Relaxed structures from a DFT study of these cases:
- a single Cu adatom on bare cubic TaN(100), distorted
- a 2-atom Cu cluster on bare cubic TaN(100), distorted
- a 3-atom Cu cluster on bare cubic TaN(100), distorted
- a 4-atom Cu cluster on bare cubic TaN(100), distorted
- a 5-atom Cu cluster on bare cubic TaN(100), distorted
- a 6-atom Cu cluster on bare cubic TaN(100), distorted

They can include metastable forms and reference structures, such as a clean host or a free molecule. Learned potentials proposed many of the starting structures, and made any amorphous part.

A slab (Cu2N48Ta48, net moment 0.1 μB), relaxed in RPBE with the first 32 atoms held:
98
Lattice="12.4087 0 0 0 12.4087 0 0 0 23.4" pbc="T T F"
N 0 0 2
N 3.102 0 2
N 6.204 0 2
N 9.307 0 2
Ta 1.551 1.551 2
Ta 4.653 1.551 2
Ta 7.755 1.551 2
Ta 10.858 1.551 2
N 0 3.102 2
N 3.102 3.102 2
N 6.204 3.102 2
N 9.307 3.102 2
Ta 1.551 4.653 2
Ta 4.653 4.653 2
Ta 7.755 4.653 2
Ta 10.858 4.653 2
N 0 6.204 2
N 3.102 6.204 2
N 6.204 6.204 2
N 9.307 6.204 2
Ta 1.551 7.755 2
Ta 4.653 7.755 2
Ta 7.755 7.755 2
Ta 10.858 7.755 2
N 0 9.306 2
N 3.102 9.306 2
N 6.204 9.306 2
N 9.307 9.306 2
Ta 1.551 10.858 2
Ta 4.653 10.858 2
Ta 7.755 10.858 2
Ta 10.858 10.858 2
Ta 9.445 9.306 4.146
Ta 9.17 0 4.152
N 4.643 1.372 4.165
N 10.85 1.401 4.189
N 1.578 1.716 4.159
N 7.766 1.708 4.207
Ta 3.279 3.097 4.188
Ta 9.435 3.103 4.177
N 1.577 4.486 4.159
N 7.758 4.496 4.177
N 4.628 4.822 4.16
N 10.856 4.81 4.177
Ta 2.926 6.21 4.188
Ta 9.178 6.204 4.177
N 4.627 7.59 4.159
N 10.847 7.599 4.209
N 1.561 7.934 4.166
N 7.764 7.905 4.189
Ta 3.267 9.31 4.187
N 1.555 10.684 4.162
N 7.76 10.703 4.172
N 4.649 11.03 4.162
N 10.853 11.012 4.175
Ta 2.937 12.404 4.186
Ta 6.32 0.005 4.32
Ta 6.093 3.093 4.268
Ta 12.32 3.101 4.279
Ta 0.11 6.214 4.269
Ta 6.294 6.206 4.281
Ta 6.095 9.307 4.269
Ta 12.292 9.3 4.323
Ta 0.111 12.407 4.269
N 9.357 0.052 6.342
Ta 4.712 1.547 6.306
Ta 1.46 1.602 6.308
Ta 1.461 4.609 6.312
Ta 10.96 4.577 6.32
Ta 4.743 4.697 6.312
Ta 7.654 4.727 6.32
Ta 4.745 7.706 6.308
Ta 1.494 7.757 6.306
N 9.25 9.262 6.324
Ta 1.49 10.85 6.298
Ta 4.716 10.867 6.298
Ta 7.656 1.468 6.388
Ta 10.97 1.667 6.357
Ta 7.646 7.64 6.361
Ta 10.954 7.839 6.4
Ta 10.978 10.77 6.399
Ta 7.635 10.942 6.397
N 3.064 0.008 6.5
N 3.127 3.112 6.499
N 9.3 3.111 6.462
N 3.078 6.194 6.5
N 9.313 6.192 6.459
N 3.141 9.299 6.499
N 12.396 0.008 6.672
N 6.218 3.099 6.714
N 12.393 6.208 6.714
N 6.217 9.298 6.67
N 6.11 0.012 6.825
N 0.098 9.295 6.818
N 0.039 3.12 6.964
N 6.165 6.185 6.96
Cu 9.438 9.605 8.363
Cu 9.2 12.003 8.378

A slab (Cu2N48Ta48, net moment 0.5 μB), relaxed in r2SCAN+rVV10 with the first 32 atoms held:
98
Lattice="12.4087 0 0 0 12.4087 0 0 0 23.4" pbc="T T F"
N 0 0 2
N 3.102 0 2
N 6.204 0 2
N 9.307 0 2
Ta 1.551 1.551 2
Ta 4.653 1.551 2
Ta 7.755 1.551 2
Ta 10.858 1.551 2
N 0 3.102 2
N 3.102 3.102 2
N 6.204 3.102 2
N 9.307 3.102 2
Ta 1.551 4.653 2
Ta 4.653 4.653 2
Ta 7.755 4.653 2
Ta 10.858 4.653 2
N 0 6.204 2
N 3.102 6.204 2
N 6.204 6.204 2
N 9.307 6.204 2
Ta 1.551 7.755 2
Ta 4.653 7.755 2
Ta 7.755 7.755 2
Ta 10.858 7.755 2
N 0 9.306 2
N 3.102 9.306 2
N 6.204 9.306 2
N 9.307 9.306 2
Ta 1.551 10.858 2
Ta 4.653 10.858 2
Ta 7.755 10.858 2
Ta 10.858 10.858 2
Ta 2.897 0.016 4.14
Ta 9.158 0.005 4.12
N 4.614 1.377 4.129
N 7.766 1.724 4.144
N 1.579 1.76 4.108
Ta 3.31 3.118 4.141
Ta 9.469 3.106 4.101
N 1.573 4.465 4.138
N 7.767 4.496 4.127
N 4.631 4.857 4.107
Ta 2.898 6.211 4.139
Ta 9.155 6.216 4.115
N 4.623 7.566 4.128
N 1.586 7.953 4.105
Ta 3.317 9.309 4.143
Ta 9.458 9.317 4.117
N 1.593 10.681 4.125
N 7.76 10.691 4.146
N 10.854 11.041 4.136
N 4.614 11.051 4.105
Ta 0.129 0.019 4.223
Ta 6.3 0.007 4.243
N 10.84 1.384 4.187
Ta 6.078 3.108 4.212
N 10.845 4.833 4.152
Ta 0.128 6.204 4.226
N 10.853 7.601 4.165
N 7.77 7.944 4.157
Ta 6.071 9.305 4.205
Ta 12.311 9.317 4.246
Ta 12.285 3.099 4.273
Ta 6.319 6.22 4.258
Ta 1.488 1.528 6.207
Ta 4.758 1.486 6.227
N 9.238 3.048 6.223
Ta 1.486 4.655 6.219
Ta 4.738 4.671 6.201
Ta 4.721 7.72 6.219
Ta 1.452 7.787 6.208
Ta 1.461 10.821 6.221
Ta 10.974 10.761 6.232
Ta 4.756 10.909 6.214
Ta 7.64 10.948 6.236
Ta 7.631 1.414 6.27
Ta 10.974 1.662 6.32
Ta 11.016 4.541 6.32
Ta 7.604 4.736 6.3
N 9.328 6.301 6.283
Ta 7.617 7.652 6.272
Ta 10.978 7.881 6.266
N 9.296 12.392 6.348
N 3.151 3.099 6.372
N 3.062 6.209 6.403
N 3.128 9.311 6.376
N 9.311 9.324 6.354
N 3.077 12.4 6.408
N 6.22 3.087 6.548
N 12.376 0.007 6.595
N 12.378 6.21 6.574
N 6.216 9.303 6.569
N 0.141 3.085 6.708
N 6.111 6.212 6.772
N 0.066 9.321 6.816
N 6.16 12.387 6.865
Cu 9.421 3.36 8.145
Cu 9.285 5.684 8.155

A slab (Cu2N48Ta48), relaxed in RPBE with the first 32 atoms held:
98
Lattice="12.4087 0 0 0 12.4087 0 0 0 23.4" pbc="T T F"
N 0 0 2
N 3.102 0 2
N 6.204 0 2
N 9.307 0 2
Ta 1.551 1.551 2
Ta 4.653 1.551 2
Ta 7.755 1.551 2
Ta 10.858 1.551 2
N 0 3.102 2
N 3.102 3.102 2
N 6.204 3.102 2
N 9.307 3.102 2
Ta 1.551 4.653 2
Ta 4.653 4.653 2
Ta 7.755 4.653 2
Ta 10.858 4.653 2
N 0 6.204 2
N 3.102 6.204 2
N 6.204 6.204 2
N 9.307 6.204 2
Ta 1.551 7.755 2
Ta 4.653 7.755 2
Ta 7.755 7.755 2
Ta 10.858 7.755 2
N 0 9.306 2
N 3.102 9.306 2
N 6.204 9.306 2
N 9.307 9.306 2
Ta 1.551 10.858 2
Ta 4.653 10.858 2
Ta 7.755 10.858 2
Ta 10.858 10.858 2
Ta 2.935 0.001 4.197
Ta 9.171 -0.001 4.171
N 4.625 1.387 4.153
N 10.845 1.39 4.189
N 1.564 1.729 4.163
N 7.77 1.708 4.198
Ta 3.27 3.103 4.196
Ta 6.088 3.102 4.242
Ta 9.445 3.102 4.163
N 1.563 4.476 4.163
N 7.77 4.495 4.199
N 4.626 4.817 4.153
N 10.845 4.814 4.187
Ta 2.935 6.203 4.197
Ta 9.17 6.203 4.171
N 4.626 7.59 4.153
N 10.851 7.596 4.169
N 1.571 7.924 4.165
N 7.767 7.917 4.186
Ta 3.275 9.306 4.196
Ta 9.442 9.307 4.177
N 1.571 10.688 4.165
N 7.766 10.695 4.186
N 4.625 11.022 4.153
N 10.852 11.017 4.169
Ta 0.11 0.005 4.271
Ta 6.289 -0.001 4.268
Ta 12.294 3.102 4.297
Ta 0.111 6.199 4.271
Ta 6.291 6.204 4.269
Ta 6.086 9.306 4.25
Ta 12.316 9.306 4.275
Ta 1.488 1.524 6.306
Ta 4.741 1.474 6.305
Ta 10.985 1.587 6.347
N 9.282 3.097 6.346
Ta 10.985 4.616 6.347
Ta 1.488 4.68 6.306
Ta 4.741 4.728 6.305
Ta 4.736 7.69 6.31
Ta 7.636 7.67 6.325
Ta 1.458 7.763 6.315
Ta 10.944 7.821 6.31
Ta 1.458 10.85 6.315
Ta 10.943 10.793 6.31
Ta 4.736 10.923 6.311
Ta 7.636 10.943 6.325
Ta 7.615 1.419 6.361
N 3.138 3.102 6.448
Ta 7.614 4.784 6.365
N 9.305 6.216 6.449
N 3.07 6.216 6.544
N 3.12 9.306 6.456
N 9.298 9.306 6.46
N 3.07 12.396 6.544
N 9.305 12.397 6.453
N 6.204 3.101 6.609
N 6.208 9.306 6.665
N 0.089 3.102 6.779
N 12.384 6.214 6.771
N 12.385 12.399 6.772
N 0.026 9.306 6.88
N 6.163 6.224 7.014
N 6.163 12.388 7.015
Cu 9.297 3.134 8.272
Cu 9.284 3.252 10.533

A slab (Cu3N48Ta48), relaxed in PBEsol with the first 32 atoms held:
99
Lattice="12.4087 0 0 0 12.4087 0 0 0 23.4" pbc="T T F"
N 0 0 2
N 3.102 0 2
N 6.204 0 2
N 9.307 0 2
Ta 1.551 1.551 2
Ta 4.653 1.551 2
Ta 7.755 1.551 2
Ta 10.858 1.551 2
N 0 3.102 2
N 3.102 3.102 2
N 6.204 3.102 2
N 9.307 3.102 2
Ta 1.551 4.653 2
Ta 4.653 4.653 2
Ta 7.755 4.653 2
Ta 10.858 4.653 2
N 0 6.204 2
N 3.102 6.204 2
N 6.204 6.204 2
N 9.307 6.204 2
Ta 1.551 7.755 2
Ta 4.653 7.755 2
Ta 7.755 7.755 2
Ta 10.858 7.755 2
N 0 9.306 2
N 3.102 9.306 2
N 6.204 9.306 2
N 9.307 9.306 2
Ta 1.551 10.858 2
Ta 4.653 10.858 2
Ta 7.755 10.858 2
Ta 10.858 10.858 2
Ta 0.144 0 4.117
Ta 2.955 -0.001 4.144
Ta 9.149 -0.001 4.145
N 4.645 1.38 4.122
N 10.842 1.385 4.114
N 1.56 1.709 4.109
N 7.764 1.714 4.12
N 1.558 4.485 4.109
N 7.761 4.489 4.109
N 4.632 4.817 4.123
N 10.844 4.823 4.122
Ta 2.944 6.204 4.137
Ta 9.143 6.204 4.141
N 4.631 7.591 4.123
N 10.844 7.585 4.122
N 1.558 7.923 4.109
N 7.762 7.919 4.109
N 1.559 10.7 4.109
N 7.763 10.694 4.12
N 4.646 11.028 4.122
N 10.843 11.023 4.114
Ta 6.33 0 4.168
Ta 3.232 3.09 4.178
Ta 6.092 3.1 4.194
Ta 9.443 3.098 4.174
Ta 12.295 3.091 4.213
Ta 0.124 6.204 4.176
Ta 6.318 6.204 4.166
Ta 3.231 9.319 4.177
Ta 6.091 9.308 4.194
Ta 9.444 9.31 4.173
Ta 12.294 9.317 4.213
N 12.381 0 6.242
Ta 4.737 1.64 6.226
Ta 7.658 1.616 6.219
Ta 1.496 4.648 6.2
Ta 4.717 4.587 6.221
Ta 7.687 4.617 6.204
Ta 10.906 4.607 6.213
Ta 1.496 7.761 6.2
Ta 4.717 7.822 6.221
Ta 7.687 7.791 6.204
Ta 10.906 7.801 6.212
Ta 4.737 10.768 6.225
Ta 7.658 10.793 6.219
N 3.181 0 6.311
N 9.196 -0.001 6.335
Ta 1.479 1.653 6.28
Ta 10.917 1.678 6.279
Ta 10.916 10.73 6.279
Ta 1.479 10.755 6.279
N 3.091 6.204 6.381
N 9.29 6.204 6.379
N 6.189 0 6.502
N 3.111 3.126 6.478
N 9.295 3.126 6.475
N 6.185 6.204 6.513
N 12.387 6.204 6.534
N 3.111 9.282 6.479
N 9.294 9.282 6.475
N 0.01 9.254 6.649
N 6.215 3.134 6.729
N 0.011 3.154 6.65
N 6.215 9.274 6.729
Cu 2.378 0 8.149
Cu 10.022 0 8.153
Cu 12.404 0 8.224

A slab (Cu3N48Ta48), relaxed in PBEsol with the first 32 atoms held:
99
Lattice="12.4087 0 0 0 12.4087 0 0 0 23.4" pbc="T T F"
N 0 0 2
N 3.102 0 2
N 6.204 0 2
N 9.307 0 2
Ta 1.551 1.551 2
Ta 4.653 1.551 2
Ta 7.755 1.551 2
Ta 10.858 1.551 2
N 0 3.102 2
N 3.102 3.102 2
N 6.204 3.102 2
N 9.307 3.102 2
Ta 1.551 4.653 2
Ta 4.653 4.653 2
Ta 7.755 4.653 2
Ta 10.858 4.653 2
N 0 6.204 2
N 3.102 6.204 2
N 6.204 6.204 2
N 9.307 6.204 2
Ta 1.551 7.755 2
Ta 4.653 7.755 2
Ta 7.755 7.755 2
Ta 10.858 7.755 2
N 0 9.306 2
N 3.102 9.306 2
N 6.204 9.306 2
N 9.307 9.306 2
Ta 1.551 10.858 2
Ta 4.653 10.858 2
Ta 7.755 10.858 2
Ta 10.858 10.858 2
Ta 2.932 0 4.148
Ta 9.146 0 4.111
N 4.639 1.372 4.113
N 10.843 1.386 4.128
N 1.557 1.716 4.113
N 7.764 1.715 4.141
Ta 9.444 3.099 4.145
N 1.566 4.482 4.112
N 7.759 4.484 4.112
N 4.637 4.822 4.116
N 10.848 4.825 4.121
Ta 2.936 6.205 4.141
Ta 9.164 6.204 4.14
N 4.638 7.586 4.116
N 10.849 7.583 4.121
N 1.565 7.926 4.112
N 7.758 7.925 4.112
Ta 9.444 9.308 4.145
N 1.558 10.692 4.113
N 7.764 10.693 4.141
N 4.638 11.036 4.113
N 10.842 11.022 4.128
Ta 0.113 -0.001 4.182
Ta 6.331 -0.001 4.215
Ta 3.249 3.096 4.152
Ta 6.089 3.092 4.203
Ta 12.299 3.101 4.206
Ta 0.125 6.204 4.181
Ta 6.319 6.204 4.193
Ta 3.249 9.311 4.152
Ta 6.088 9.317 4.203
Ta 12.299 9.308 4.206
N 9.333 -0.001 6.223
Ta 1.5 1.6 6.218
Ta 4.703 1.59 6.204
Ta 1.495 4.632 6.203
Ta 4.723 4.623 6.207
Ta 10.939 4.608 6.209
Ta 7.692 4.691 6.2
Ta 7.692 7.717 6.2
Ta 1.495 7.776 6.202
Ta 4.722 7.786 6.207
Ta 10.939 7.801 6.209
Ta 1.5 10.809 6.217
Ta 4.703 10.818 6.204
Ta 7.636 1.517 6.277
Ta 10.93 1.703 6.256
Ta 10.93 10.706 6.256
Ta 7.636 10.891 6.276
N 3.074 0 6.381
N 9.298 3.124 6.395
N 3.094 6.204 6.382
N 9.309 6.204 6.393
N 9.298 9.285 6.396
N 0.041 0 6.521
N 3.121 3.118 6.456
N 3.121 9.291 6.456
N 6.115 0 6.573
N 6.225 3.109 6.619
N 6.174 6.204 6.597
N 12.407 6.204 6.55
N 6.225 9.299 6.619
N 0.043 3.139 6.677
N 0.043 9.269 6.676
Cu 9.285 0.003 8.097
Cu 11.706 0 8.285
Cu 10.316 0.006 10.113

A slab (Cu3N48Ta48), relaxed in PBEsol with the first 32 atoms held:
99
Lattice="12.4087 0 0 0 12.4087 0 0 0 23.4" pbc="T T F"
N 0 0 2
N 3.102 0 2
N 6.204 0 2
N 9.307 0 2
Ta 1.551 1.551 2
Ta 4.653 1.551 2
Ta 7.755 1.551 2
Ta 10.858 1.551 2
N 0 3.102 2
N 3.102 3.102 2
N 6.204 3.102 2
N 9.307 3.102 2
Ta 1.551 4.653 2
Ta 4.653 4.653 2
Ta 7.755 4.653 2
Ta 10.858 4.653 2
N 0 6.204 2
N 3.102 6.204 2
N 6.204 6.204 2
N 9.307 6.204 2
Ta 1.551 7.755 2
Ta 4.653 7.755 2
Ta 7.755 7.755 2
Ta 10.858 7.755 2
N 0 9.306 2
N 3.102 9.306 2
N 6.204 9.306 2
N 9.307 9.306 2
Ta 1.551 10.858 2
Ta 4.653 10.858 2
Ta 7.755 10.858 2
Ta 10.858 10.858 2
N 4.644 1.385 4.11
N 10.851 1.384 4.106
N 1.567 1.717 4.121
N 7.777 1.722 4.117
Ta 3.258 3.102 4.142
Ta 9.471 3.102 4.137
N 1.567 4.486 4.121
N 7.777 4.482 4.117
N 4.644 4.819 4.111
N 10.852 4.82 4.106
N 4.649 7.591 4.112
N 10.855 7.599 4.122
N 1.565 7.931 4.122
N 7.769 7.923 4.133
Ta 3.258 9.306 4.149
Ta 9.47 9.306 4.127
N 1.565 10.682 4.122
N 7.769 10.69 4.133
N 4.649 11.022 4.111
N 10.854 11.013 4.123
Ta 6.085 3.102 4.169
Ta 12.286 3.102 4.169
Ta 0.114 6.213 4.206
Ta 2.966 6.213 4.164
Ta 6.322 6.206 4.197
Ta 9.173 6.214 4.169
Ta 6.093 9.306 4.186
Ta 12.274 9.307 4.156
Ta 0.113 12.399 4.205
Ta 2.966 12.399 4.164
Ta 6.322 12.406 4.198
Ta 9.172 12.398 4.169
Ta 1.499 1.492 6.213
Ta 4.721 1.523 6.202
Ta 7.689 1.481 6.211
Ta 10.925 1.541 6.198
Ta 1.499 4.711 6.213
Ta 4.721 4.68 6.202
Ta 7.689 4.723 6.211
Ta 10.924 4.664 6.198
Ta 1.507 7.655 6.233
Ta 4.712 7.719 6.203
N 9.259 9.305 6.236
Ta 4.712 10.893 6.203
Ta 1.506 10.957 6.234
Ta 10.93 7.597 6.258
Ta 7.652 7.671 6.258
Ta 7.653 10.941 6.259
Ta 10.93 11.018 6.257
N 3.118 3.102 6.375
N 9.322 3.102 6.369
N 0.065 9.306 6.398
N 3.113 9.306 6.365
N 3.111 0.017 6.48
N 9.292 0.023 6.463
N 0.027 3.102 6.524
N 6.227 3.102 6.52
N 3.111 6.186 6.48
N 9.292 6.181 6.464
N 6.202 9.306 6.511
N 0.009 0.05 6.697
N 6.169 0.017 6.704
N 0.009 6.155 6.695
N 6.168 6.186 6.704
Cu 9.519 9.311 8.08
Cu 11.941 9.308 8.217
Cu 10.6 9.342 10.075

A slab (Cu3N48Ta48), relaxed in PBEsol with the first 32 atoms held:
99
Lattice="12.4087 0 0 0 12.4087 0 0 0 23.4" pbc="T T F"
N 0 0 2
N 3.102 0 2
N 6.204 0 2
N 9.307 0 2
Ta 1.551 1.551 2
Ta 4.653 1.551 2
Ta 7.755 1.551 2
Ta 10.858 1.551 2
N 0 3.102 2
N 3.102 3.102 2
N 6.204 3.102 2
N 9.307 3.102 2
Ta 1.551 4.653 2
Ta 4.653 4.653 2
Ta 7.755 4.653 2
Ta 10.858 4.653 2
N 0 6.204 2
N 3.102 6.204 2
N 6.204 6.204 2
N 9.307 6.204 2
Ta 1.551 7.755 2
Ta 4.653 7.755 2
Ta 7.755 7.755 2
Ta 10.858 7.755 2
N 0 9.306 2
N 3.102 9.306 2
N 6.204 9.306 2
N 9.307 9.306 2
Ta 1.551 10.858 2
Ta 4.653 10.858 2
Ta 7.755 10.858 2
Ta 10.858 10.858 2
Ta 2.942 0.001 4.132
N 4.644 1.381 4.131
N 10.845 1.376 4.116
N 1.562 1.728 4.125
N 7.768 1.72 4.114
Ta 3.255 3.103 4.131
Ta 9.464 3.103 4.138
N 1.562 4.477 4.126
N 7.768 4.484 4.114
N 4.644 4.823 4.131
N 10.845 4.829 4.116
Ta 2.942 6.204 4.132
Ta 9.145 6.207 4.136
N 4.642 7.58 4.137
N 10.849 7.582 4.114
N 1.566 7.921 4.115
N 7.763 7.93 4.116
Ta 3.274 9.306 4.091
Ta 9.461 9.307 4.143
N 1.565 10.692 4.114
N 7.762 10.683 4.116
N 4.641 11.033 4.136
N 10.851 11.031 4.115
Ta 9.145 12.406 4.136
Ta 0.125 0.004 4.213
Ta 6.09 3.102 4.206
Ta 12.294 3.103 4.208
Ta 0.126 6.201 4.213
Ta 6.317 6.212 4.212
Ta 6.082 9.307 4.22
Ta 12.309 9.307 4.216
Ta 6.316 12.401 4.212
Ta 1.448 1.53 6.219
Ta 4.758 1.637 6.224
Ta 7.696 1.554 6.204
Ta 10.913 1.577 6.206
Ta 4.757 4.566 6.225
Ta 7.695 4.65 6.204
Ta 10.912 4.628 6.205
Ta 1.448 4.675 6.22
Ta 7.711 7.746 6.203
Ta 10.908 7.775 6.202
N 3.07 9.307 6.191
Ta 10.909 10.838 6.202
Ta 7.712 10.867 6.203
N 3.106 0.094 6.321
N 3.106 6.11 6.319
Ta 1.423 7.718 6.275
Ta 4.782 7.844 6.292
Ta 4.782 10.771 6.292
Ta 1.426 10.898 6.275
N 9.292 0.002 6.408
N 3.104 3.1 6.381
N 9.316 3.102 6.425
N 9.292 6.203 6.408
N 9.327 9.307 6.434
N 6.196 0.004 6.556
N 12.338 0.017 6.601
N 12.402 3.103 6.625
N 6.196 6.201 6.555
N 12.337 6.188 6.6
N 6.305 9.307 6.63
N 12.406 9.307 6.572
N 6.275 3.102 6.668
Cu 3.101 6.935 8.162
Cu 3.153 9.302 8.177
Cu 3.101 11.67 8.168

A slab (Cu3N48Ta48), relaxed in PBEsol with the first 32 atoms held:
99
Lattice="12.4087 0 0 0 12.4087 0 0 0 23.4" pbc="T T F"
N 0 0 2
N 3.102 0 2
N 6.204 0 2
N 9.307 0 2
Ta 1.551 1.551 2
Ta 4.653 1.551 2
Ta 7.755 1.551 2
Ta 10.858 1.551 2
N 0 3.102 2
N 3.102 3.102 2
N 6.204 3.102 2
N 9.307 3.102 2
Ta 1.551 4.653 2
Ta 4.653 4.653 2
Ta 7.755 4.653 2
Ta 10.858 4.653 2
N 0 6.204 2
N 3.102 6.204 2
N 6.204 6.204 2
N 9.307 6.204 2
Ta 1.551 7.755 2
Ta 4.653 7.755 2
Ta 7.755 7.755 2
Ta 10.858 7.755 2
N 0 9.306 2
N 3.102 9.306 2
N 6.204 9.306 2
N 9.307 9.306 2
Ta 1.551 10.858 2
Ta 4.653 10.858 2
Ta 7.755 10.858 2
Ta 10.858 10.858 2
Ta 2.938 0.001 4.137
Ta 9.161 0 4.136
N 4.64 1.377 4.116
N 10.843 1.38 4.147
N 1.57 1.728 4.113
N 7.769 1.716 4.136
Ta 3.268 3.101 4.136
Ta 9.464 3.101 4.117
N 1.566 4.477 4.112
N 7.772 4.486 4.138
N 4.636 4.832 4.111
N 10.837 4.822 4.136
Ta 2.934 6.207 4.136
Ta 9.143 6.205 4.114
N 4.632 7.581 4.112
N 10.842 7.591 4.139
N 1.564 7.93 4.116
N 7.771 7.928 4.146
Ta 3.266 9.307 4.137
Ta 9.455 9.307 4.136
N 1.564 10.689 4.114
N 7.759 10.686 4.115
N 4.64 11.027 4.116
N 10.855 11.03 4.114
Ta 0.113 0.012 4.208
Ta 6.318 0.003 4.213
Ta 6.093 3.103 4.202
Ta 12.291 3.091 4.213
Ta 0.11 6.206 4.201
Ta 6.32 6.216 4.212
Ta 6.093 9.296 4.208
Ta 12.294 9.303 4.213
Ta 1.501 1.532 6.201
Ta 4.728 1.547 6.201
Ta 7.664 1.452 6.248
Ta 1.503 4.656 6.195
Ta 4.703 4.652 6.193
Ta 1.476 7.758 6.202
Ta 4.705 7.773 6.2
Ta 10.936 10.803 6.203
Ta 1.481 10.857 6.203
Ta 4.722 10.857 6.205
Ta 7.674 10.911 6.203
Ta 10.971 1.602 6.266
N 9.284 3.059 6.264
Ta 11.041 4.585 6.258
Ta 7.579 4.725 6.264
N 9.325 6.243 6.253
Ta 7.641 7.706 6.266
Ta 10.947 7.85 6.255
N 3.132 3.095 6.404
N 3.074 6.212 6.405
N 3.115 9.313 6.408
N 9.303 9.314 6.375
N 3.089 12.401 6.408
N 9.309 12.401 6.377
N 0.102 3.08 6.625
N 6.212 3.092 6.551
N 6.107 6.225 6.63
N 12.405 6.215 6.553
N 6.215 9.312 6.594
N 12.397 12.404 6.591
N 0.047 9.323 6.664
N 6.155 12.39 6.665
Cu 9.349 3.436 8.107
Cu 9.297 5.916 8.107
Cu 9.707 4.681 9.976

A slab (Cu3N48Ta48, net moment 0.3 μB), relaxed in r2SCAN+rVV10 with the first 32 atoms held:
99
Lattice="12.4087 0 0 0 12.4087 0 0 0 23.4" pbc="T T F"
N 0 0 2
N 3.102 0 2
N 6.204 0 2
N 9.307 0 2
Ta 1.551 1.551 2
Ta 4.653 1.551 2
Ta 7.755 1.551 2
Ta 10.858 1.551 2
N 0 3.102 2
N 3.102 3.102 2
N 6.204 3.102 2
N 9.307 3.102 2
Ta 1.551 4.653 2
Ta 4.653 4.653 2
Ta 7.755 4.653 2
Ta 10.858 4.653 2
N 0 6.204 2
N 3.102 6.204 2
N 6.204 6.204 2
N 9.307 6.204 2
Ta 1.551 7.755 2
Ta 4.653 7.755 2
Ta 7.755 7.755 2
Ta 10.858 7.755 2
N 0 9.306 2
N 3.102 9.306 2
N 6.204 9.306 2
N 9.307 9.306 2
Ta 1.551 10.858 2
Ta 4.653 10.858 2
Ta 7.755 10.858 2
Ta 10.858 10.858 2
Ta 9.155 0 4.121
N 4.641 1.369 4.144
N 1.607 1.744 4.114
N 7.777 1.731 4.118
Ta 3.299 3.111 4.13
Ta 9.481 3.109 4.106
N 1.6 4.477 4.127
N 10.848 4.837 4.134
N 4.639 4.856 4.12
Ta 9.156 6.212 4.12
N 4.638 7.574 4.139
N 10.855 7.584 4.148
N 1.584 7.943 4.109
N 7.771 7.939 4.127
Ta 3.312 9.318 4.083
Ta 9.47 9.314 4.128
N 1.58 10.688 4.101
N 10.86 11.043 4.118
Ta 0.152 0.018 4.199
Ta 2.906 0.007 4.154
N 10.842 1.379 4.156
Ta 6.076 3.11 4.224
Ta 12.332 3.103 4.225
N 7.777 4.486 4.153
Ta 0.15 6.203 4.204
Ta 2.899 6.214 4.154
Ta 6.072 9.316 4.238
N 7.771 10.685 4.162
N 4.637 11.057 4.152
Ta 6.322 6.216 4.263
Ta 12.327 9.306 4.253
Ta 6.319 12.401 4.265
Ta 7.676 1.475 6.207
Ta 1.428 1.638 6.228
Ta 4.752 1.613 6.232
Ta 10.982 1.652 6.247
Ta 10.987 4.542 6.237
Ta 1.435 4.559 6.236
Ta 4.76 4.582 6.219
Ta 7.679 4.705 6.228
Ta 7.678 7.691 6.215
Ta 10.941 7.827 6.229
N 3.089 9.304 6.191
Ta 10.943 10.769 6.216
Ta 7.68 10.897 6.236
N 3.08 0.102 6.315
N 3.087 6.102 6.306
Ta 1.414 7.794 6.29
Ta 4.791 7.825 6.305
Ta 1.414 10.816 6.285
Ta 4.794 10.772 6.315
N 3.132 3.101 6.422
N 9.321 3.1 6.364
N 9.307 6.204 6.37
N 9.315 9.303 6.4
N 9.307 12.402 6.37
N 12.36 0.014 6.55
N 6.301 3.095 6.644
N 12.363 6.185 6.554
N 6.155 0 6.663
N 6.158 6.192 6.664
N 6.318 9.297 6.664
N 12.401 9.305 6.757
N 12.405 3.1 6.932
Cu 3.088 6.947 8.169
Cu 3.172 9.303 8.224
Cu 3.092 11.659 8.169
